Relaxed structures: Cm AlGa3N4(010) [wurtzite (11-20)] on Cmc21 Zn2PN3(100)

1 cell of AlGa3N4(010) on 2 of Zn2PN3(100), with [001] along [010]; the film is strained by −0.7% and −4.2% in the plane and +1.6% along its normal. The learned potential PET-MAD placed the film on the substrate, for up to three pairs of terminations. DFT then relaxed up to 6 Å on each side of the interface, with the rest of the substrate held and the rest of the film rigid, and the same atoms of each slab alone.

The interface (12 Al, 36 Ga, 96 N, 16 P and 32 Zn atoms), relaxed in r2SCAN+rVV10:
192
Lattice="0 5.4378 0 -9.8398 0 0 0 0 50.4" pbc="T T F"
N -7.852 1.644 7.122
N -2.932 1.644 7.122
N -5.393 3.795 7.123
N -0.473 3.795 7.123
Zn -9.748 1.952 7.208
Zn -4.828 1.952 7.208
Zn -7.286 3.486 7.211
Zn -2.366 3.486 7.211
N -5.73 0.652 8.492
N -0.81 0.652 8.492
P -7.446 0.882 8.473
P -2.526 0.882 8.473
P -4.986 4.558 8.473
P -0.066 4.558 8.473
N -8.19 4.788 8.493
N -3.27 4.788 8.493
N -5.383 3.79 9.85
N -0.463 3.79 9.85
N -7.843 1.648 9.851
N -2.923 1.648 9.851
Zn -9.835 1.855 10.074
Zn -4.915 1.855 10.074
Zn -7.375 3.583 10.073
Zn -2.455 3.583 10.073
Zn -7.383 0.866 11.623
Zn -2.463 0.866 11.623
Zn -4.925 4.571 11.623
Zn -0.005 4.571 11.623
N -5.39 1.066 11.827
N -0.47 1.066 11.827
N -7.85 4.371 11.827
N -2.93 4.371 11.827
P -4.982 1.851 13.171
P -0.062 1.851 13.171
N -8.201 2.075 13.171
N -3.281 2.075 13.171
N -5.741 3.363 13.171
N -0.821 3.363 13.171
P -7.442 3.587 13.171
P -2.522 3.587 13.171
N -5.39 1.066 14.515
N -0.47 1.066 14.515
N -7.85 4.371 14.515
N -2.93 4.371 14.515
Zn -7.38 0.866 14.705
Zn -2.46 0.866 14.705
Zn -4.92 4.572 14.705
Zn -0.001 4.572 14.705
Zn -4.92 1.853 16.292
Zn -0.001 1.853 16.292
Zn -7.38 3.584 16.292
Zn -2.46 3.584 16.292
N -7.85 1.653 16.482
N -2.93 1.653 16.482
N -5.39 3.785 16.482
N -0.47 3.785 16.482
N -5.741 0.644 17.826
N -0.821 0.644 17.826
P -7.442 0.868 17.826
P -2.522 0.868 17.826
P -4.982 4.57 17.826
P -0.062 4.57 17.826
N -8.201 4.794 17.826
N -3.281 4.794 17.826
N -7.852 1.66 19.168
N -2.935 1.66 19.167
N -5.392 3.778 19.169
N -0.473 3.778 19.168
Zn -4.925 1.847 19.37
Zn -0.002 1.85 19.36
Zn -7.382 3.589 19.357
Zn -2.463 3.588 19.357
Zn -7.38 0.874 20.935
Zn -2.46 0.876 20.935
Zn -4.918 4.565 20.936
Zn -0.001 4.567 20.936
N -0.473 1.05 21.132
N -7.854 4.392 21.126
N -2.93 4.394 21.126
N -5.395 1.045 21.15
N -8.201 2.085 22.437
N -3.28 2.088 22.434
N -5.741 3.36 22.44
N -0.819 3.359 22.442
P -4.975 1.853 22.478
P -0.058 1.851 22.464
P -7.437 3.592 22.458
P -2.515 3.594 22.459
N -0.461 1.064 23.825
N -7.836 4.384 23.817
N -2.914 4.385 23.818
N -5.357 1.091 23.864
Zn -7.373 0.885 23.973
Zn -2.466 0.891 23.989
Zn -4.921 4.561 23.998
Zn -0.003 4.555 24.005
Ga -9.803 1.85 25.591
N -7.916 1.787 25.598
N -3.05 1.795 25.604
Al -4.888 1.854 25.591
Ga -7.343 3.594 25.582
N -5.451 3.616 25.613
Ga -2.424 3.586 25.579
N -0.532 3.663 25.654
Ga -7.351 0.906 27.18
Ga -2.453 0.917 27.18
N -0.537 0.886 27.16
N -5.431 0.96 27.164
Al -9.826 4.537 27.193
N -7.963 4.524 27.151
Ga -4.906 4.538 27.188
N -3 4.521 27.154
Ga -9.826 1.815 28.774
N -7.917 1.801 28.782
Al -4.909 1.816 28.775
N -3.045 1.81 28.782
Ga -7.374 3.638 28.772
N -5.459 3.608 28.787
Ga -2.431 3.631 28.768
N -0.508 3.679 28.791
Ga -7.352 0.914 30.383
Ga -2.455 0.925 30.382
N -0.538 0.888 30.378
N -5.429 0.956 30.378
Al -9.83 4.534 30.386
N -7.965 4.531 30.376
Ga -4.905 4.531 30.383
N -2.996 4.525 30.374
Ga -9.828 1.809 31.983
N -7.915 1.811 31.983
Al -4.912 1.808 31.983
N -3.045 1.818 31.983
Ga -7.371 3.648 31.983
N -5.452 3.603 31.984
Ga -2.436 3.636 31.983
N -0.513 3.673 31.983
Ga -7.356 0.917 33.589
Ga -2.451 0.929 33.589
N -0.532 0.884 33.59
N -5.433 0.954 33.59
Al -9.832 4.527 33.589
N -7.965 4.537 33.589
Ga -4.908 4.528 33.59
N -2.996 4.53 33.589
Ga -9.828 1.809 35.196
N -7.915 1.811 35.195
Al -4.912 1.808 35.196
N -3.045 1.818 35.195
Ga -7.371 3.648 35.195
N -5.452 3.603 35.196
Ga -2.436 3.636 35.195
N -0.513 3.673 35.196
Ga -7.356 0.917 36.802
Ga -2.451 0.929 36.802
N -0.532 0.884 36.803
N -5.433 0.954 36.802
Al -9.832 4.527 36.802
N -7.965 4.537 36.802
Ga -4.908 4.528 36.803
N -2.996 4.53 36.802
Ga -9.828 1.809 38.409
N -7.915 1.811 38.408
Al -4.912 1.808 38.408
N -3.045 1.818 38.408
Ga -7.371 3.648 38.408
N -5.452 3.603 38.409
Ga -2.436 3.636 38.408
N -0.513 3.673 38.409
Ga -7.353 0.908 39.995
Ga -2.448 0.916 39.992
N -0.531 0.892 40.014
N -5.427 0.962 40.01
Al -9.825 4.535 39.99
N -7.957 4.52 40.023
Ga -4.907 4.535 39.993
N -2.992 4.513 40.029
Ga -9.827 1.823 41.65
N -7.921 1.8 41.618
Al -4.917 1.82 41.635
N -3.052 1.8 41.62
N -5.458 3.601 41.614
N -0.518 3.675 41.596
Ga -7.375 3.624 41.667
Ga -2.433 3.612 41.664
Ga -7.26 0.721 43.037
Ga -2.343 0.749 43.032
Al -9.734 4.69 43.007
Ga -4.781 4.68 43.026
N -0.541 0.917 43.234
N -5.454 0.957 43.187
N -7.985 4.48 43.262
N -2.981 4.461 43.298

The strained slab of Cm AlGa3N4(010) [wurtzite (11-20)] alone (12 Al, 36 Ga and 48 N atoms), relaxed in r2SCAN+rVV10:
96
Lattice="0 5.4378 0 -9.8398 0 0 0 0 32" pbc="T T F"
N -7.903 1.745 7.09
N -3.068 1.767 7.127
N -5.468 3.642 7.159
N -0.534 3.664 7.207
Ga -9.708 1.945 7.348
Ga -7.276 3.479 7.338
Ga -2.345 3.453 7.336
Al -4.82 1.976 7.377
Ga -7.362 0.898 8.724
Ga -2.462 0.908 8.72
Ga -4.916 4.548 8.741
N -0.546 0.88 8.778
N -5.444 0.962 8.799
N -7.975 4.523 8.77
N -3.01 4.52 8.77
Al 0.001 4.536 8.754
Ga -9.832 1.817 10.396
N -7.92 1.794 10.366
Al -4.91 1.822 10.403
N -3.043 1.802 10.37
Ga -7.374 3.635 10.394
N -5.459 3.617 10.383
Ga -2.436 3.628 10.39
N -0.512 3.683 10.388
Ga -7.359 0.917 11.979
Ga -2.46 0.927 11.98
N -0.543 0.887 11.989
N -5.436 0.957 11.992
Al -9.835 4.533 11.988
N -7.97 4.533 11.986
Ga -4.911 4.532 11.985
N -3.001 4.527 11.985
Ga -9.832 1.81 13.589
N -7.919 1.812 13.588
Al -4.915 1.809 13.589
N -3.049 1.819 13.588
Ga -7.375 3.649 13.588
N -5.456 3.604 13.589
Ga -2.44 3.637 13.588
N -0.517 3.674 13.589
Ga -7.36 0.918 15.195
Ga -2.455 0.93 15.195
N -0.536 0.885 15.196
N -5.437 0.955 15.195
Al -9.835 4.528 15.195
N -7.969 4.538 15.195
Ga -4.912 4.529 15.196
N -2.999 4.531 15.195
Ga -9.832 1.81 16.802
N -7.919 1.812 16.801
Al -4.915 1.809 16.802
N -3.049 1.819 16.801
Ga -7.375 3.649 16.801
N -5.456 3.604 16.802
Ga -2.44 3.637 16.801
N -0.517 3.674 16.802
Ga -7.36 0.918 18.407
Ga -2.455 0.93 18.408
N -0.536 0.885 18.409
N -5.437 0.955 18.408
Al -9.835 4.528 18.408
N -7.969 4.538 18.408
Ga -4.912 4.529 18.408
N -2.999 4.531 18.408
Ga -9.832 1.81 20.015
N -7.919 1.812 20.014
Al -4.915 1.809 20.014
N -3.049 1.819 20.014
Ga -7.375 3.649 20.014
N -5.456 3.604 20.015
Ga -2.44 3.637 20.014
N -0.517 3.674 20.014
Ga -7.357 0.909 21.601
Ga -2.451 0.916 21.597
N -0.534 0.893 21.62
N -5.431 0.963 21.616
Al -9.829 4.536 21.596
N -7.96 4.521 21.629
Ga -4.91 4.536 21.599
N -2.996 4.513 21.635
N -7.925 1.801 23.224
Al -4.92 1.821 23.24
N -3.056 1.801 23.226
N -5.461 3.602 23.22
N -0.522 3.676 23.202
Ga -9.831 1.824 23.256
Ga -7.378 3.624 23.273
Ga -2.437 3.613 23.27
Ga -7.264 0.722 24.643
Ga -2.347 0.749 24.638
Al -9.738 4.691 24.613
Ga -4.785 4.681 24.632
N -0.544 0.918 24.84
N -5.458 0.958 24.793
N -7.989 4.48 24.868
N -2.985 4.462 24.904
